Relaxed structures: Ibam SiSe2(110) on Amm2 BaTiO3(100)

2 cells of SiSe2(110) on 4 of BaTiO3(100), with [001] along [001]; the film is strained by −0.2% and −2.9% in the plane and +0.6% along its normal. The learned potential PET-MAD placed the film on the substrate, for up to three pairs of terminations. DFT then relaxed up to 6 Å on each side of the interface, with the rest of the substrate held and the rest of the film rigid, and the same atoms of each slab alone.

The interface (20 Ba, 60 O, 32 Se, 16 Si and 20 Ti atoms), relaxed in r2SCAN+rVV10:
148
Lattice="4.024 4.0134 0 -8.0057 8.0268 0 0 0 53.76" pbc="T T F"
O 0.157 2.098 7.164
O -1.902 4.159 7.165
O 2.112 4.159 7.165
O -3.846 6.111 7.164
O 0.167 6.111 7.164
O -5.905 8.173 7.165
O -1.891 8.173 7.165
O -3.835 10.124 7.164
Ti 1.956 1.95 7.285
Ti -2.047 5.964 7.285
Ti 1.967 5.963 7.285
Ti -2.036 9.977 7.285
Ba -3.994 4.019 9.082
Ba 0.019 4.019 9.082
Ba -7.997 8.033 9.082
Ba -3.984 8.033 9.082
O -1.939 2.068 9.163
O 2.075 2.068 9.163
O -5.942 6.081 9.163
O -1.928 6.081 9.163
Ti 1.951 1.947 11.166
O 0.108 2.064 11.15
O -1.936 4.114 11.151
O 2.077 4.114 11.151
Ti -2.051 5.961 11.166
Ti 1.962 5.961 11.166
O -3.895 6.078 11.15
O 0.118 6.078 11.15
O -5.939 8.127 11.151
O -1.926 8.127 11.151
Ti -2.041 9.974 11.166
O -3.884 10.091 11.15
Ba 0.005 0.005 13.131
O -1.946 2.062 13.131
O 2.067 2.062 13.131
Ba -3.998 4.019 13.131
Ba 0.016 4.019 13.131
O -5.949 6.075 13.131
O -1.936 6.075 13.131
Ba -3.987 8.032 13.131
Ti 1.97 1.965 15.117
O 0.087 2.055 15.117
O -1.947 4.095 15.117
O 2.066 4.095 15.117
Ti -2.032 5.979 15.117
Ti 1.981 5.979 15.117
O -3.916 6.069 15.117
O 0.097 6.069 15.117
O -5.95 8.108 15.117
O -1.937 8.108 15.117
Ti -2.022 9.992 15.117
O -3.905 10.082 15.117
Ba 0.005 0.005 17.103
O -1.946 2.062 17.103
O 2.067 2.062 17.103
Ba -3.998 4.019 17.103
Ba 0.016 4.019 17.103
O -5.949 6.075 17.103
O -1.936 6.075 17.103
Ba -3.987 8.032 17.103
Ti 1.97 1.965 19.088
O 0.087 2.055 19.088
O -1.947 4.095 19.088
O 2.066 4.095 19.088
Ti -2.032 5.979 19.088
Ti 1.981 5.979 19.088
O -3.916 6.069 19.088
O 0.097 6.069 19.088
O -5.95 8.108 19.088
O -1.937 8.108 19.088
Ti -2.022 9.992 19.088
O -3.905 10.082 19.088
Ba 0.005 0.008 21.053
O -1.949 2.06 21.055
O 2.065 2.06 21.053
Ba -3.996 4.024 21.052
Ba 0.018 4.019 21.051
O -5.951 6.075 21.054
O -1.936 6.075 21.052
Ba -3.983 8.035 21.051
O 0.072 2.045 23.086
O -1.951 4.08 23.078
O 2.054 4.083 23.085
Ti -2.009 5.992 23.105
Ti 1.989 5.996 23.106
O -3.928 6.069 23.082
O 0.081 6.066 23.08
O -5.954 8.091 23.08
O -1.939 8.099 23.084
Ti -6.02 10 23.107
Ti -2.009 10.016 23.104
O -3.92 10.079 23.078
Ba -3.964 8.025 24.948
O -1.952 2.071 24.995
Ba -4.004 4.043 24.959
Ba 0.016 3.998 24.954
Ba 4.006 4.019 24.965
O -5.958 6.081 24.994
O -1.932 6.068 24.986
O -5.929 10.086 24.987
Se 0.121 6.057 27.882
Se -5.937 8.09 27.881
Se 2.635 3.561 29.101
Se -3.402 5.527 29.079
Si -3.172 3.32 29.612
Si -1.192 5.358 29.597
Si -7.185 7.336 29.619
Si -5.205 9.375 29.602
Se -0.951 3.136 30.043
Se -2.98 9.123 30.03
Se -0.456 6.629 31.335
Se -6.463 8.629 31.346
Se 2.198 3.98 32.885
Se -3.816 5.987 32.885
Se -1.261 3.411 34.164
Se -3.252 9.431 34.164
Si -1.056 1.2 34.632
Si 0.952 3.22 34.627
Si -5.063 5.227 34.627
Si -3.047 7.22 34.632
Se -0.833 7.031 35.098
Se -6.848 9.038 35.098
Se 1.726 4.449 36.375
Se -4.288 6.456 36.375
Se -1.577 3.742 38.014
Se -3.568 9.762 38.014
Se 0.978 1.166 39.293
Se -1.013 7.186 39.293
Si -2.824 2.982 39.756
Si -0.808 4.975 39.761
Si -6.822 6.982 39.761
Si -4.814 9.002 39.756
Se 1.406 4.786 40.227
Se -4.609 6.793 40.227
Se -2.049 4.211 41.504
Se -4.04 10.231 41.504
Se 0.586 1.576 43.118
Se -1.405 7.596 43.118
Se 1.152 5.035 44.474
Se -4.863 7.042 44.474
Si -0.648 0.801 44.861
Si 1.364 2.806 44.862
Si -4.65 4.812 44.862
Si -2.639 6.821 44.861
Se -2.427 4.599 45.274
Se -4.418 10.619 45.274
Se 0.133 2.028 46.602
Se -1.857 8.048 46.602

The strained slab of Ibam SiSe2(110) alone (32 Se and 16 Si atoms), relaxed in r2SCAN+rVV10:
48
Lattice="4.024 4.0134 0 -8.0057 8.0268 0 0 0 32" pbc="T T F"
Se 0.028 6.175 6.598
Se -5.988 8.181 6.598
Se 2.589 3.605 7.915
Se -3.426 5.613 7.913
Si -3.217 3.39 8.338
Si -1.203 5.399 8.338
Si -7.218 7.406 8.339
Si -5.21 9.409 8.339
Se -0.988 3.17 8.732
Se -2.982 9.191 8.733
Se -0.427 6.631 10.084
Se -6.444 8.637 10.087
Se 2.218 3.996 11.69
Se -3.797 6.003 11.69
Se -1.242 3.426 12.969
Se -3.233 9.447 12.969
Si -1.036 1.216 13.437
Si 0.972 3.236 13.432
Si -5.043 5.243 13.432
Si -3.027 7.236 13.437
Se -0.814 7.047 13.903
Se -6.828 9.053 13.903
Se 1.746 4.465 15.18
Se -4.269 6.472 15.18
Se -1.558 3.758 16.819
Se -3.549 9.778 16.819
Se 0.997 1.182 18.098
Se -0.993 7.202 18.098
Si -2.804 2.998 18.561
Si -0.788 4.991 18.566
Si -6.803 6.998 18.566
Si -4.795 9.018 18.561
Se 1.426 4.802 19.032
Se -4.589 6.809 19.032
Se -2.03 4.227 20.309
Se -4.021 10.247 20.309
Se 0.605 1.592 21.924
Se -1.385 7.612 21.924
Se 1.171 5.051 23.279
Se -4.844 7.058 23.279
Si -0.628 0.817 23.666
Si 1.384 2.822 23.667
Si -4.631 4.828 23.667
Si -2.619 6.837 23.666
Se -2.407 4.615 24.079
Se -4.398 10.635 24.079
Se 0.153 2.044 25.407
Se -1.838 8.064 25.407

The interface (20 Ba, 60 O, 32 Se, 16 Si and 20 Ti atoms), relaxed in r2SCAN+rVV10:
148
Lattice="4.024 4.0134 0 -8.0057 8.0268 0 0 0 53.76" pbc="T T F"
O -1.946 2.065 7.389
O 2.068 2.065 7.389
Ba -3.998 4.011 7.437
Ba 0.015 4.011 7.437
O -5.949 6.078 7.389
O -1.935 6.078 7.389
Ba -8.001 8.024 7.437
Ba -3.988 8.024 7.437
O 0.071 2.046 9.296
O -1.955 4.082 9.296
O 2.058 4.082 9.296
Ti -2.019 5.987 9.281
Ti 1.995 5.987 9.281
O -3.932 6.06 9.296
O 0.081 6.06 9.296
O -5.958 8.095 9.296
O -1.945 8.095 9.296
Ti -6.022 10 9.281
Ti -2.008 10 9.281
O -3.921 10.073 9.296
O -1.947 2.062 11.324
O 2.067 2.062 11.324
Ba -3.997 4.017 11.333
Ba 0.017 4.017 11.333
O -5.95 6.075 11.324
O -1.936 6.076 11.324
Ba -8 8.03 11.333
Ba -3.986 8.03 11.333
Ti 1.97 1.965 13.294
O 0.087 2.055 13.294
O -1.947 4.095 13.294
O 2.066 4.095 13.294
Ti -2.032 5.979 13.294
Ti 1.981 5.979 13.294
O -3.916 6.069 13.294
O 0.097 6.069 13.294
O -5.95 8.108 13.294
O -1.937 8.108 13.294
Ti -2.022 9.992 13.294
O -3.905 10.082 13.294
Ba 0.005 0.005 15.28
O -1.946 2.062 15.28
O 2.067 2.062 15.28
Ba -3.998 4.019 15.28
Ba 0.016 4.019 15.28
O -5.949 6.075 15.28
O -1.936 6.075 15.28
Ba -3.987 8.032 15.28
Ti 1.97 1.965 17.266
O 0.087 2.055 17.266
O -1.947 4.095 17.266
O 2.066 4.095 17.266
Ti -2.032 5.979 17.266
Ti 1.981 5.979 17.266
O -3.916 6.069 17.266
O 0.097 6.069 17.266
O -5.95 8.108 17.266
O -1.937 8.108 17.266
Ti -2.022 9.992 17.266
O -3.905 10.082 17.266
Ba 0.005 0.005 19.252
O -1.946 2.062 19.252
O 2.067 2.062 19.252
Ba -3.998 4.019 19.252
Ba 0.016 4.019 19.252
O -5.949 6.075 19.252
O -1.936 6.075 19.252
Ba -3.987 8.032 19.252
Ti 1.95 1.955 21.218
O 0.101 2.064 21.219
O -1.941 4.113 21.238
O 2.075 4.108 21.219
Ti -2.055 5.965 21.229
Ti 1.968 5.959 21.213
O -3.906 6.076 21.228
O 0.114 6.076 21.237
O -5.942 8.126 21.239
O -1.931 8.122 21.228
Ti -2.035 9.971 21.221
O -3.886 10.09 21.24
O -1.912 2.051 23.204
O 2.055 2.097 23.213
O -5.925 6.064 23.233
O -1.948 6.098 23.23
Ba -3.997 4.007 23.299
Ba 0.014 4.041 23.291
Ba -7.98 8.032 23.292
Ba -3.998 8.037 23.302
Ti 1.942 1.991 25.092
Ti -2.088 5.96 25.128
Ti 2.001 5.957 25.073
Ti -2.037 9.942 25.112
O 0.128 2.121 25.214
O -1.932 4.143 25.161
O 2.13 4.143 25.211
O -3.881 6.099 25.234
O 0.202 6.103 25.167
O -1.908 8.148 25.227
O -5.912 8.214 25.177
O -3.85 10.103 25.165
Se -0.968 5.255 27.697
Se -7.061 7.309 27.678
Se 1.55 2.694 28.803
Se -4.525 4.8 28.898
Si -2.319 4.583 29.404
Si -0.304 6.608 29.404
Si -6.274 8.531 29.413
Si -4.265 10.541 29.411
Se -2.102 2.356 29.801
Se -4.062 8.33 29.898
Se -1.564 5.847 31.142
Se -7.598 7.847 31.138
Se 1.084 3.184 32.691
Se -4.931 5.191 32.691
Se -2.375 2.615 33.97
Se -4.366 8.634 33.97
Si -0.162 2.424 34.433
Si 1.854 4.417 34.438
Si -4.161 6.424 34.438
Si -2.153 8.444 34.433
Se 0.044 0.215 34.904
Se -1.947 6.235 34.904
Se 0.612 3.653 36.181
Se -5.402 5.66 36.181
Se -2.692 2.946 37.82
Se -4.683 8.966 37.82
Se -0.136 0.37 39.099
Se -2.127 6.39 39.099
Si -1.922 4.179 39.567
Si 0.086 6.199 39.562
Si -5.929 8.206 39.562
Si -3.913 10.199 39.567
Se 0.292 3.99 40.033
Se -5.723 5.997 40.033
Se -3.164 3.415 41.31
Se -5.154 9.435 41.31
Se -0.528 0.78 42.925
Se -2.519 6.8 42.925
Se 0.038 4.239 44.28
Se -5.977 6.246 44.28
Si 0.25 2.01 44.668
Si 2.262 4.018 44.667
Si -3.753 6.025 44.667
Si -1.741 8.03 44.668
Se -3.541 3.803 45.081
Se -5.532 9.823 45.081
Se -0.981 1.232 46.408
Se -2.972 7.252 46.408
